Relaxed structures from a DFT study of the (-101) twin boundary in β-Ga2O3

They can include metastable forms and reference structures, such as a clean host or a free molecule. Learned potentials proposed many of the starting structures, and made any amorphous part.

One form of the boundary (48 Ga and 72 O atoms), relaxed in r2SCAN:
120
Lattice="3.0397 0 0 0 12.2472 0 0 5.3765 34.0418" pbc="T T T"
O 1.52 8.03 0.346
O 0 1.998 0.586
Ga 0 3.995 0.838
Ga 0 10.843 1.186
O 1.52 11.866 1.345
O 0 5.82 1.497
Ga 1.52 6.827 1.735
Ga 1.52 1.489 1.896
O 1.52 3.499 2.165
O 0 9.572 2.518
O 0 1.273 3.078
O 1.52 7.379 3.532
Ga 1.52 9.373 3.724
Ga 1.52 4.094 3.924
O 0 5.098 4.21
O 1.52 11.263 4.165
Ga 0 12.265 4.409
Ga 0 6.912 4.889
O 0 8.884 5.066
O 1.52 2.797 5.217
O 1.52 6.679 6.147
O 0 12.897 6.175
Ga 0 2.573 6.381
O 1.52 10.641 6.725
Ga 0 9.65 6.787
O 0 4.371 6.968
Ga 1.52 5.281 7.358
Ga 1.52 12.373 7.495
O 1.52 2.155 7.808
O 0 8.791 8.36
O 0 11.893 8.577
O 1.52 4.823 9.205
Ga 1.52 8.222 9.481
Ga 1.52 2.883 9.557
O 0 7.081 9.954
Ga 0 12.35 10.326
O 1.52 13.382 10.3
Ga 0 5.363 10.562
O 0 3.303 10.715
O 1.52 9.399 10.969
O 1.52 5.41 11.779
O 0 11.598 11.998
Ga 0 9.564 12.149
Ga 0 2.723 12.575
O 0 7.744 12.823
O 1.52 13.975 12.823
Ga 1.52 6.736 13.055
Ga 1.52 12.063 13.338
O 1.52 10.085 13.536
O 0 3.965 13.908
O 0 12.304 14.516
O 1.52 6.17 14.839
Ga 1.52 4.183 15.1
Ga 1.52 9.511 15.313
O 0 8.504 15.542
O 1.52 14.57 15.672
Ga 0 13.554 15.862
Ga 0 6.674 16.165
O 0 4.671 16.415
O 1.52 10.735 16.687
O 1.52 6.889 17.355
O 0 12.953 17.627
Ga 0 10.949 17.877
Ga 0 4.069 18.18
O 1.52 3.053 18.37
O 0 9.12 18.5
Ga 1.52 8.113 18.729
Ga 1.52 13.441 18.941
O 1.52 11.453 19.203
O 0 5.32 19.526
O 0 13.659 20.134
O 1.52 7.538 20.506
Ga 1.52 5.561 20.704
Ga 1.52 10.888 20.987
O 1.52 3.649 21.219
O 0 9.88 21.219
Ga 0 14.901 21.467
Ga 0 8.06 21.893
O 0 6.026 22.044
O 1.52 12.214 22.263
O 1.52 8.225 23.073
O 0 14.32 23.327
Ga 0 12.261 23.48
O 1.52 4.242 23.742
Ga 0 5.274 23.716
O 0 10.543 24.087
Ga 1.52 14.741 24.485
Ga 1.52 9.401 24.561
O 1.52 12.801 24.836
O 0 5.731 25.465
O 0 8.833 25.682
O 1.52 15.469 26.234
Ga 1.52 5.251 26.547
Ga 1.52 12.342 26.684
O 0 13.253 27.073
O 1.52 6.983 27.316
Ga 0 7.973 27.255
Ga 0 15.051 27.66
O 0 4.727 27.867
O 1.52 10.944 27.895
O 1.52 14.826 28.824
O 0 8.74 28.976
Ga 0 10.712 29.153
Ga 0 5.359 29.632
O 0 12.526 29.832
O 1.52 6.361 29.877
Ga 1.52 13.53 30.118
Ga 1.52 8.251 30.317
O 1.52 10.245 30.51
O 0 16.351 30.964
O 0 8.052 31.523
O 1.52 14.125 31.877
Ga 1.52 16.134 32.145
Ga 1.52 10.796 32.307
O 0 11.803 32.545
O 1.52 5.758 32.697
Ga 0 6.781 32.856
Ga 0 13.629 33.203
O 0 15.626 33.455
O 1.52 9.594 33.696

One form of the boundary (92 Ga and 138 O atoms), relaxed in r2SCAN:
230
Lattice="6.0794 0 0 0 12.2472 0 0.2113 5.5767 33.422" pbc="T T T"
O 0.763 3.086 0.052
O 3.797 3.083 0.059
Ga 2.281 4.097 0.274
Ga 5.319 4.088 0.276
Ga 2.28 11.004 0.541
Ga 5.32 11.008 0.536
O 2.278 0.745 0.789
O 5.321 0.751 0.79
O 0.757 6.922 1.077
O 3.802 6.899 1.07
O 0.757 10.779 1.734
O 3.804 10.794 1.733
O 2.278 4.696 2.041
O 5.319 4.687 2.042
Ga 2.283 6.688 2.254
Ga 5.315 6.683 2.253
Ga 2.283 1.332 2.565
Ga 5.31 1.339 2.567
O 0.76 2.338 2.77
O 3.793 2.353 2.756
O 2.3 8.542 2.837
O 5.303 8.522 2.904
Ga 0.762 9.526 3.078
Ga 3.802 9.58 3.105
Ga 0.752 4.18 3.378
Ga 3.796 4.183 3.381
O 0.752 6.201 3.572
O 3.811 6.196 3.6
O 2.305 12.385 3.949
O 5.298 12.404 3.961
O 2.272 3.924 4.548
O 5.312 3.884 4.547
O 0.758 10.074 4.847
O 3.809 10.181 4.889
Ga 0.767 12.099 5.068
Ga 3.8 12.16 5.231
Ga 0.731 6.905 5.278
Ga 3.792 6.886 5.321
O 2.263 7.883 5.484
O 5.312 7.868 5.682
O 0.786 1.679 5.91
O 3.796 1.705 5.875
Ga 2.29 2.743 5.965
Ga 5.334 2.69 5.957
Ga 2.333 9.671 6.216
Ga 5.298 9.722 6.227
O 2.176 11.609 6.438
O 5.467 11.631 6.449
O 0.568 5.591 6.528
O 3.718 5.565 6.592
O 3.835 9.279 7.414
O 2.222 3.541 7.633
O 0.798 9.692 7.572
O 5.361 3.387 7.684
Ga 5.215 5.265 7.742
Ga 2.111 5.489 7.653
Ga 0.829 11.658 7.919
O 2.035 7.286 8.083
Ga 0.797 3.194 8.768
Ga 3.724 8.04 8.832
Ga 0.958 8.457 8.985
O 0.734 5.134 9.059
O 4.176 6.143 9.084
O 2.16 12.163 9.205
O 5.618 12.198 9.198
O 5.394 8.46 9.802
Ga 3.889 12.469 9.966
O 2.444 8.578 10.107
O 0.864 2.24 10.276
O 3.908 2.041 10.372
Ga 0.846 12.477 10.629
Ga 3.948 5.478 10.829
O 2.47 4.431 10.958
Ga 0.866 5.29 10.963
O 0.833 10.568 11.039
O 3.94 10.756 10.965
O 5.368 4.392 11.1
Ga 5.37 9.65 11.288
Ga 2.436 9.831 11.444
Ga 2.462 2.547 11.6
Ga 5.352 2.536 11.643
O 2.27 12.875 11.899
O 5.549 12.901 11.926
O 0.864 6.73 12.09
O 3.908 6.778 12.117
O 0.892 2.942 12.753
O 3.891 2.809 12.9
O 5.4 8.987 13.03
O 2.399 9.016 13.103
Ga 2.391 7.002 13.308
Ga 5.421 6.998 13.323
Ga 2.374 12.345 13.643
Ga 5.432 12.312 13.645
O 3.895 11.303 13.816
O 2.389 5.163 13.912
O 5.428 5.157 13.928
O 0.872 11.282 13.86
Ga 0.872 4.12 14.133
Ga 3.906 4.133 14.146
Ga 0.872 9.479 14.445
Ga 3.902 9.481 14.442
O 0.863 7.5 14.632
O 3.907 7.494 14.645
O 2.38 13.534 15.029
O 5.429 13.524 15.025
O 2.389 9.671 15.645
O 5.424 9.68 15.623
O 0.865 3.536 15.907
O 3.906 3.54 15.917
Ga 0.863 13.777 16.201
Ga 3.907 13.782 16.189
Ga 0.866 6.912 16.425
Ga 3.903 6.909 16.426
O 2.382 5.902 16.625
O 5.426 5.906 16.621
O 0.864 11.918 16.801
O 3.908 11.922 16.797
Ga 2.387 10.915 16.996
Ga 5.425 10.912 16.997
Ga 2.384 4.042 17.233
Ga 5.427 4.047 17.221
O 2.385 14.284 17.505
O 5.425 14.288 17.515
O 0.867 8.144 17.799
O 3.902 8.153 17.777
O 0.862 4.3 18.397
O 3.91 4.29 18.393
O 2.384 10.33 18.777
O 5.428 10.324 18.79
Ga 2.389 8.343 18.98
Ga 5.418 8.345 18.977
Ga 2.385 13.69 19.276
Ga 5.419 13.704 19.289
O 0.863 12.667 19.494
O 3.902 12.661 19.51
O 2.396 6.521 19.606
O 5.418 6.542 19.562
Ga 0.859 5.512 19.777
Ga 3.917 5.479 19.779
Ga 0.87 10.826 20.099
Ga 3.9 10.822 20.114
O 3.892 8.808 20.319
O 0.891 8.837 20.392
O 2.399 15.015 20.522
O 5.399 14.882 20.669
O 2.383 11.046 21.305
O 5.426 11.094 21.332
O 0.741 4.923 21.496
O 4.02 4.949 21.523
Ga 0.939 15.288 21.779
Ga 3.828 15.277 21.822
Ga 3.854 7.993 21.978
Ga 0.921 8.174 22.134
O 0.923 13.432 22.322
O 5.457 7.256 22.383
O 2.351 7.068 22.457
Ga 5.425 12.534 22.459
O 3.821 13.393 22.464
Ga 2.343 12.346 22.593
Ga 5.445 5.347 22.793
O 2.383 15.782 23.05
O 5.426 15.584 23.146
O 3.847 9.245 23.315
Ga 2.402 5.354 23.456
O 0.897 9.364 23.62
O 0.672 5.626 24.224
O 4.13 5.661 24.217
O 2.114 11.681 24.338
Ga 5.333 9.366 24.437
O 5.556 12.69 24.363
Ga 2.567 9.784 24.59
Ga 5.493 14.63 24.654
O 4.256 10.538 25.339
Ga 5.462 6.166 25.503
Ga 1.075 12.559 25.68
O 0.929 14.436 25.738
O 5.493 8.132 25.85
Ga 4.18 12.335 25.769
O 4.068 14.283 25.789
O 2.456 8.544 26.008
O 2.572 12.259 26.83
O 5.723 12.233 26.894
O 0.823 6.193 26.973
O 4.115 6.215 26.984
Ga 0.992 8.101 27.195
Ga 3.957 8.153 27.206
Ga 0.956 15.134 27.465
Ga 4.001 15.081 27.457
O 2.495 16.119 27.547
O 5.504 16.145 27.512
O 0.979 9.956 27.74
O 4.028 9.941 27.938
Ga 2.499 10.938 28.101
Ga 5.559 10.919 28.144
Ga 2.491 5.664 28.191
Ga 5.524 5.725 28.354
O 2.482 7.643 28.533
O 5.533 7.749 28.575
O 0.978 13.94 28.875
O 4.019 13.9 28.874
O 0.993 5.42 29.461
O 3.986 5.438 29.473
O 2.48 11.628 29.822
O 5.538 11.622 29.85
Ga 2.495 13.641 30.041
Ga 5.539 13.644 30.044
Ga 2.489 8.244 30.317
Ga 5.528 8.298 30.344
O 0.988 9.302 30.517
O 3.99 9.282 30.585
O 2.498 15.47 30.666
O 5.531 15.485 30.652
Ga 0.981 16.485 30.855
Ga 4.008 16.492 30.857
Ga 0.976 11.141 31.169
Ga 4.008 11.136 31.168
O 0.971 13.137 31.38
O 4.012 13.128 31.381
O 2.487 7.03 31.689
O 5.534 7.045 31.688
O 5.533 10.902 32.345
O 2.489 10.925 32.352
O 0.97 17.073 32.632
O 4.013 17.079 32.633
Ga 0.971 6.816 32.886
Ga 4.011 6.819 32.881
Ga 0.972 13.736 33.146
Ga 4.01 13.727 33.148
O 2.493 14.74 33.363
O 5.528 14.738 33.37

One form of the boundary (48 Ga and 72 O atoms), relaxed in r2SCAN:
120
Lattice="3.0397 0 0 0 12.2472 0 0 -5.6935 34.0692" pbc="T T T"
O 0 1.929 0.316
O 1.52 8.099 0.622
Ga 1.52 10.097 0.873
Ga 1.52 4.744 1.148
O 0 5.76 1.347
O 1.52 11.936 1.474
Ga 0 0.699 1.68
Ga 0 7.607 1.944
O 0 9.599 2.199
O 1.52 3.491 2.49
O 1.52 7.403 3.143
O 0 1.274 3.456
Ga 0 3.268 3.676
Ga 0 10.162 3.98
O 0 5.169 4.181
O 1.52 11.178 4.202
Ga 1.52 6.149 4.477
Ga 1.52 0.776 4.802
O 1.52 2.78 5
O 0 8.887 5.304
O 0 0.587 6.008
O 1.52 6.714 6.332
Ga 1.52 8.761 6.531
Ga 1.52 3.496 6.71
O 0 4.53 6.689
O 1.52 10.555 7.089
Ga 0 -0.686 7.368
Ga 0 6.259 7.506
O 0 8.262 7.82
O 1.52 2.897 8.405
O 0 -0.342 9.125
O 0 5.452 9.189
Ga 0 3.374 9.563
Ga 0 8.597 9.733
O 1.52 7.63 9.943
Ga 1.52 0.567 10.115
O 0 1.715 10.36
Ga 1.52 5.87 10.643
O 1.52 3.964 10.834
O 0 9.863 11.02
O 0 6.119 11.78
O 1.52 -0.104 11.927
Ga 1.52 10.186 12.221
Ga 1.52 3.297 12.604
O 0 2.319 12.882
O 1.52 8.348 12.855
Ga 0 7.36 13.133
Ga 0 0.417 13.256
O 0 -1.587 13.534
O 1.52 4.563 13.938
O 1.52 0.613 14.477
O 0 6.76 14.882
Ga 0 4.751 15.138
Ga 0 -2.145 15.322
O 1.52 9.091 15.554
O 0 2.891 15.686
Ga 1.52 1.863 15.829
Ga 1.52 7.255 16.199
O 1.52 5.262 16.455
O 0 -0.924 16.687
O 0 7.478 17.382
O 1.52 1.291 17.615
Ga 1.52 -0.701 17.87
Ga 1.52 4.691 18.24
O 0 3.663 18.384
O 1.52 -2.537 18.515
Ga 0 8.699 18.747
Ga 0 1.803 18.931
O 0 -0.206 19.187
O 1.52 5.941 19.592
O 1.52 1.991 20.132
O 0 8.14 20.536
Ga 0 6.137 20.813
Ga 0 -0.806 20.936
O 1.52 -1.794 21.214
O 0 4.234 21.187
Ga 1.52 3.257 21.465
Ga 1.52 -3.632 21.848
O 1.52 6.658 22.142
O 0 0.435 22.289
O 0 -3.309 23.049
O 1.52 2.589 23.236
Ga 1.52 0.684 23.426
O 0 4.839 23.709
Ga 1.52 5.987 23.954
O 1.52 -1.077 24.126
Ga 0 -2.044 24.336
Ga 0 3.179 24.506
O 0 1.102 24.88
O 0 6.895 24.944
O 1.52 3.657 25.664
O 0 -1.709 26.25
Ga 0 0.294 26.563
Ga 0 7.239 26.701
O 1.52 -4.001 26.98
O 0 2.023 27.381
Ga 1.52 3.057 27.359
Ga 1.52 -2.207 27.538
O 1.52 -0.161 27.737
O 0 5.967 28.061
O 0 -2.334 28.765
O 1.52 3.774 29.07
Ga 1.52 5.778 29.267
Ga 1.52 0.404 29.592
O 1.52 -4.624 29.867
O 0 1.384 29.888
Ga 0 -3.608 30.089
Ga 0 3.286 30.393
O 0 5.28 30.613
O 1.52 -0.849 30.926
O 1.52 3.063 31.579
O 0 -3.045 31.871
Ga 0 -1.053 32.125
Ga 0 5.855 32.389
O 1.52 -5.382 32.596
O 0 0.794 32.723
Ga 1.52 1.81 32.921
Ga 1.52 -3.543 33.196
O 1.52 -1.545 33.447
O 0 4.625 33.753

One form of the boundary (48 Ga and 72 O atoms), relaxed in r2SCAN:
120
Lattice="3.0397 0 0 0 12.2472 0 -0.3018 -6.0549 33.98" pbc="T T T"
O 2.284 3.103 0.089
Ga 0.765 4.119 0.309
Ga 0.757 10.995 0.503
O 0.759 0.755 0.807
O 2.277 6.876 1.053
O 2.275 10.792 1.682
O 0.766 4.668 2.097
Ga 0.759 6.646 2.241
Ga 0.759 1.373 2.569
O 2.279 2.378 2.804
O 0.75 8.527 2.76
Ga 2.27 9.533 2.998
Ga 2.27 4.178 3.501
O 2.29 6.165 3.6
O 0.766 0.101 3.887
O 0.743 4.012 4.74
O 2.285 10.178 4.759
Ga 2.287 -0.073 5.051
Ga 2.353 6.907 5.283
O 0.83 7.871 5.309
O 2.277 1.747 5.62
Ga 0.755 9.634 6.022
Ga 0.78 2.693 6.136
O 0.746 -0.669 6.442
O 2.481 6.143 6.964
O 2.262 9.089 7.114
O 1.662 3.82 7.651
Ga 0.947 5.505 7.826
O 0.488 1.705 7.869
Ga 0.593 -0.115 8.235
Ga 2.186 9.375 8.882
Ga 2.017 2.421 8.954
O 0.664 10.393 8.965
O 2.098 0.299 9.415
O 0.721 6.287 9.509
O 0.513 2.715 10.15
O 2.17 8.554 10.537
Ga 2.211 6.573 10.712
Ga 2.108 -0.328 11.178
O 2.133 4.798 11.403
O 0.59 -1.315 11.483
Ga 0.61 3.793 11.608
Ga 0.61 9.044 11.921
O 0.623 7.081 12.09
O 2.119 0.981 12.454
O 2.126 9.259 13.109
O 0.611 3.179 13.373
Ga 0.602 1.182 13.653
Ga 0.612 6.525 13.88
O 2.131 5.516 14.105
O 0.605 -0.677 14.24
Ga 2.125 -1.701 14.431
Ga 2.129 3.675 14.698
O 2.128 1.675 14.965
O 0.609 7.744 15.259
O 0.609 3.885 15.887
O 2.128 -2.281 16.204
Ga 2.129 7.972 16.447
Ga 2.129 1.077 16.736
O 0.609 0.066 16.936
O 2.128 6.126 17.044
Ga 0.609 5.116 17.244
Ga 0.609 -1.78 17.533
O 0.61 8.473 17.776
O 2.129 2.308 18.093
O 2.129 -1.551 18.721
O 0.61 4.517 19.015
Ga 0.609 2.518 19.282
Ga 0.613 7.893 19.549
O 2.133 6.87 19.74
O 0.607 0.676 19.875
Ga 2.126 -0.333 20.1
Ga 2.136 5.011 20.327
O 2.127 3.014 20.607
O 0.612 -3.067 20.871
O 0.619 5.211 21.526
O 2.114 -0.889 21.89
Ga 2.128 -2.852 22.059
Ga 2.128 2.399 22.372
O 2.148 7.507 22.497
O 0.605 1.394 22.577
Ga 0.63 6.521 22.802
Ga 0.527 -0.38 23.268
O 0.568 -2.362 23.443
O 2.225 3.477 23.83
O 2.017 -0.095 24.471
O 0.639 5.893 24.565
O 2.074 -4.2 25.015
Ga 0.721 3.771 25.026
Ga 0.552 -3.183 25.098
Ga 2.145 6.307 25.745
O 2.249 4.487 26.111
Ga 1.791 0.687 26.154
O 1.076 2.372 26.329
O 0.476 -2.897 26.866
O 0.257 0.049 27.016
O 1.992 6.861 27.538
Ga 1.958 3.499 27.844
Ga 1.983 -3.442 27.958
O 0.461 4.446 28.36
O 1.908 -1.678 28.671
Ga 0.385 -0.714 28.697
Ga 0.451 6.266 28.929
O 0.453 -3.985 29.221
O 1.995 2.181 29.24
O 1.972 6.091 30.093
O 0.448 0.028 30.38
Ga 0.468 2.014 30.479
Ga 0.468 -3.341 30.982
O 1.988 -2.335 31.22
O 0.459 3.814 31.176
Ga 1.978 4.82 31.411
Ga 1.979 -0.454 31.739
O 1.972 1.525 31.883
O 0.463 -4.6 32.298
O 0.461 -0.684 32.927
O 1.979 5.437 33.173
Ga 1.981 -4.802 33.477
Ga 1.973 2.073 33.671
O 0.454 3.089 33.891
